Relaxed structures from a DFT study of the reaction O-SiMe3* + AlMe2(OiPr) → O-AlMe(OiPr)* + SiMe4 (inhibitor's displacement; following O-H* + SiMe3(NMe2) → O-SiMe3* + HNMe2; the grafted Si is bonded to one O of the surface) on α-cristobalite SiO2(101) with 4.9 single silanols per nm²

They can include metastable forms and reference structures, such as a clean host or a free molecule. Learned potentials proposed many of the starting structures, and made any amorphous part.

A slab (AlC4H25O65Si32), relaxed in r2SCAN+rVV10 with the first 40 atoms held:
127
Lattice="12.8567 0 0 -2.0524 12.6918 0 0 0 27.5" pbc="T T F"
H 7.08 2.814 6
H 3.353 5.987 6
H -0.375 9.16 6
H 8.755 12.333 6
H 1.73 0.184 6.474
H 10.859 3.357 6.474
H 7.132 6.53 6.474
H 3.405 9.703 6.474
O 5.86 1.102 7.332
O 2.133 4.275 7.332
O 11.262 7.448 7.332
O 7.535 10.621 7.332
Si 6.589 2.542 7.355
Si 2.862 5.715 7.355
Si -0.866 8.888 7.355
Si 8.264 12.061 7.355
Si 2.254 0.294 7.843
O 9.266 0.518 7.774
Si 11.383 3.467 7.843
O 5.539 3.691 7.774
Si 7.656 6.64 7.843
O 1.812 6.864 7.774
Si 3.929 9.813 7.843
O 10.942 10.037 7.774
O 0 2.816 7.898
O 9.129 5.989 7.898
O 5.402 9.162 7.898
O 1.675 12.335 7.898
Si 5.232 0.017 8.345
O 2.383 1.84 8.29
Si 1.505 3.19 8.345
O 11.512 5.013 8.29
Si 10.634 6.363 8.345
O 7.785 8.186 8.29
Si 6.907 9.536 8.345
O 4.058 11.358 8.29
O 7.806 2.577 8.414
O 4.078 5.75 8.414
O 0.351 8.923 8.414
O 9.48 12.096 8.414
Si 9.106 1.719 8.854
O 10.406 2.676 8.866
Si 5.378 4.894 8.855
O 6.68 5.85 8.862
Si 1.65 8.063 8.85
O 2.952 9.02 8.863
Si 10.782 11.237 8.854
O -0.777 12.197 8.862
O 5.219 0.679 9.816
O 1.515 3.836 9.821
O 10.639 6.999 9.828
O 6.935 10.191 9.819
O 1.462 7.464 10.337
O 10.61 10.648 10.348
O 8.929 1.139 10.359
O 5.2 4.339 10.361
O 5.454 8.537 11.216
Si 6.253 9.941 11.249
Si 4.52 0.475 11.255
O 0.024 2.221 11.259
Si 0.831 3.627 11.263
O 9.169 5.373 11.279
Si 9.965 6.785 11.273
O 1.683 11.757 11.255
O 3.554 1.71 11.611
O -0.175 4.856 11.571
O 8.959 8.008 11.596
O 5.224 11.149 11.577
Si 9.398 1.368 11.895
Si 5.647 4.568 11.903
Si 1.925 7.728 11.867
Si 11.082 10.888 11.883
O 3.395 7.116 12.143
O 10.861 0.772 12.191
O 7.11 3.949 12.183
O 2.057 9.301 12.168
O -0.316 10.278 12.178
O -1.669 12.465 12.203
O 5.733 0.488 12.344
O 9.476 2.933 12.26
O 5.781 6.139 12.269
Si 12.421 1.148 12.392
O 1.976 3.657 12.399
Si 8.66 4.319 12.408
O 11.123 6.815 12.404
Si 4.937 7.508 12.367
O 7.395 9.979 12.393
Si 1.239 10.681 12.407
Si -0.398 5.963 12.735
Si 8.735 9.133 12.742
Si 4.987 12.316 12.655
O 8.331 0.562 12.835
Si 3.304 2.81 12.791
O 4.573 3.822 12.845
O 0.867 6.967 12.827
O 9.999 10.133 12.827
O 5.169 8.241 13.812
O 1.601 11.281 13.83
O -0.162 1.781 13.864
O 8.911 4.961 13.882
O 4.566 11.536 14.093
H 0.758 1.754 14.169
O 2.966 2.132 14.206
H 9.826 4.933 14.196
O -0.739 5.235 14.153
H 6.061 8.152 14.177
O 8.375 8.431 14.167
H 4.965 10.661 14.228
H -0.253 4.436 14.379
H 8.857 7.637 14.417
H 3.651 1.552 14.664
H 6.98 2.016 14.793
Al 2.811 11.638 15.011
H 5.679 3.159 15.149
O 4.76 0.646 15.354
C 6.362 2.431 15.592
H 3.399 9.368 16.023
C 5.579 1.341 16.302
H 7.018 2.955 16.291
C 3.117 10.346 16.425
H 6.289 0.625 16.744
H 3.972 2.595 16.985
H 2.211 10.186 17.017
H 3.903 10.644 17.126
C 4.696 1.894 17.406
H 4.149 1.09 17.899
H 5.291 2.42 18.154

A slab (AlC4H25O65Si32), relaxed in r2SCAN+rVV10 with the first 40 atoms held:
127
Lattice="12.8567 0 0 -2.0524 12.6918 0 0 0 27.5" pbc="T T F"
H 7.08 2.814 6
H 3.353 5.987 6
H -0.375 9.16 6
H 8.755 12.333 6
H 1.73 0.184 6.474
H 10.859 3.357 6.474
H 7.132 6.53 6.474
H 3.405 9.703 6.474
O 5.86 1.102 7.332
O 2.133 4.275 7.332
O 11.262 7.448 7.332
O 7.535 10.621 7.332
Si 6.589 2.542 7.355
Si 2.862 5.715 7.355
Si -0.866 8.888 7.355
Si 8.264 12.061 7.355
Si 2.254 0.294 7.843
O 9.266 0.518 7.774
Si 11.383 3.467 7.843
O 5.539 3.691 7.774
Si 7.656 6.64 7.843
O 1.812 6.864 7.774
Si 3.929 9.813 7.843
O 10.942 10.037 7.774
O 0 2.816 7.898
O 9.129 5.989 7.898
O 5.402 9.162 7.898
O 1.675 12.335 7.898
Si 5.232 0.017 8.345
O 2.383 1.84 8.29
Si 1.505 3.19 8.345
O 11.512 5.013 8.29
Si 10.634 6.363 8.345
O 7.785 8.186 8.29
Si 6.907 9.536 8.345
O 4.058 11.358 8.29
O 7.806 2.577 8.414
O 4.078 5.75 8.414
O 0.351 8.923 8.414
O 9.48 12.096 8.414
Si 5.38 4.895 8.847
Si 10.775 11.239 8.848
Si 9.101 1.716 8.851
O 10.408 2.67 8.865
O 6.682 5.847 8.866
Si 1.648 8.068 8.86
O 2.958 9.013 8.862
O -0.774 12.191 8.866
O 5.307 0.666 9.815
O 10.649 6.989 9.833
O 6.931 10.164 9.83
O 1.556 3.774 9.855
O 8.878 1.125 10.335
O 10.534 10.681 10.341
O 5.186 4.33 10.35
O 1.436 7.537 10.373
O 1.891 11.549 11.128
Si 4.661 0.297 11.238
O 0.061 2.112 11.252
Si 0.897 3.494 11.298
O 9.284 5.286 11.286
Si 10.036 6.721 11.301
O 5.549 8.468 11.281
Si 6.326 9.892 11.298
O 3.564 1.454 11.574
O -0.067 4.721 11.672
O 9.009 7.901 11.687
O 5.296 11.073 11.681
Si 11.104 10.829 11.846
Si 9.398 1.29 11.858
Si 5.71 4.501 11.87
Si 1.95 7.701 11.904
O -0.271 10.211 11.914
O 10.862 0.623 12.012
O 3.429 7.069 12.037
O 7.176 3.874 12.069
O 9.555 2.849 12.25
Si 12.381 1.042 12.345
O 5.768 6.038 12.346
Si 1.236 10.639 12.32
O -1.645 12.384 12.304
O 5.79 0.377 12.387
O 2.06 3.396 12.442
Si 8.722 4.228 12.382
O 11.232 6.727 12.388
Si 4.961 7.439 12.389
O 2.056 9.24 12.39
O 7.512 9.909 12.391
Si 3.442 2.615 12.667
O 8.37 0.534 12.845
O 4.675 3.636 12.79
Si -0.319 5.87 12.789
Si 8.827 9.063 12.812
O 10.121 10.031 12.842
Si 5.055 12.208 12.813
O 0.951 6.864 12.864
O 1.306 11.496 13.655
O 12.547 1.785 13.791
O 8.827 4.837 13.879
O 5.186 8.045 13.879
H 4.927 8.957 14.061
O 3.457 1.819 14.159
H 9.698 5.082 14.21
O -0.646 5.16 14.216
O 4.801 11.497 14.236
H -0.394 4.234 14.302
O 8.673 8.462 14.302
H 7.849 8.007 14.503
H -0.124 1.232 14.556
H 4.137 2.214 14.732
H 4.05 11.862 14.771
Al 1.258 12.667 14.904
H 6.274 2.174 15.363
H -1.212 12.254 15.367
O 2.831 12.664 15.644
C 1.654 0.034 15.934
H 1.346 1.047 16.213
C 5.799 2.103 16.345
H 4.873 2.696 16.361
C 5.524 0.65 16.715
H 6.492 0.153 16.861
H -0.324 12.159 16.866
H 6.466 2.577 17.067
H 3.753 1.039 17.887
C 4.718 0.536 17.996
H 2.48 12.181 18.239
H 5.249 0.997 18.831
